Relaxed crystal structures

MoB5 (Pmma), no spin, relaxed in r2SCAN:
{"group": "Pmma", "cell": {"a": 6.238, "b": 5.22, "c": 9.059}, "sites": [["Mo", "2e", 0.25, 0, 0.0005], ["Mo", "2e", 0.25, 0, 0.3385], ["Mo", "2f", 0.25, 0.5, 0.8319], ["B", "2f", 0.25, 0.5, 0.3824], ["B", "4g", 0, 0.3351, 0], ["B", "4h", 0, 0.1648, 0.5], ["B", "4k", 0.25, 0.3261, 0.5568], ["B", "8l", 0.0013, 0.1658, 0.8346], ["B", "8l", 0.0013, 0.3301, 0.6703]]}

B6O (Cmcm), relaxed in r2SCAN:
{"group": "Cmcm", "cell": {"a": 5.372, "b": 8.749, "c": 8.704}, "sites": [["B", "8f", 0, 0.9506, 0.4166], ["B", "8g", 0.1658, 0.0125, 0.25], ["B", "8g", 0.1653, 0.6758, 0.25], ["B", "8f", 0, 0.7441, 0.4124], ["B", "16h", 0.2627, 0.8454, 0.3508], ["O", "8f", 0, 0.3403, 0.439]]}

NbB6 (R-3m), relaxed in r2SCAN:
{"group": "R-3m", "cell": {"a": 5.267, "c": 29.025}, "sites": [["Nb", "6c", 0, 0, 0.1116], ["Nb", "6c", 0, 0, 0.3328], ["B", "18h", 0.1158, -0.1158, 0.4465], ["B", "18g", 0.3368, 0, 0.5], ["B", "36i", 0.3363, 0.0009, 0.0576]]}

B6C (R-3m), relaxed in r2SCAN:
{"group": "R-3m", "cell": {"a": 5.629, "c": 10.971}, "sites": [["B", "18h", 0.1041, -0.1041, 0.8872], ["B", "18h", 0.1798, -0.1798, 0.036], ["C", "6c", 0, 0, 0.4205]]}

B6O (R-3m), relaxed in PBEsol:
{"group": "R-3m", "cell": {"a": 5.366, "c": 12.258}, "sites": [["B", "18h", 0.1104, -0.1104, 0.8876], ["B", "18h", 0.1754, -0.1754, 0.0263], ["O", "6c", 0, 0, 0.3784]]}
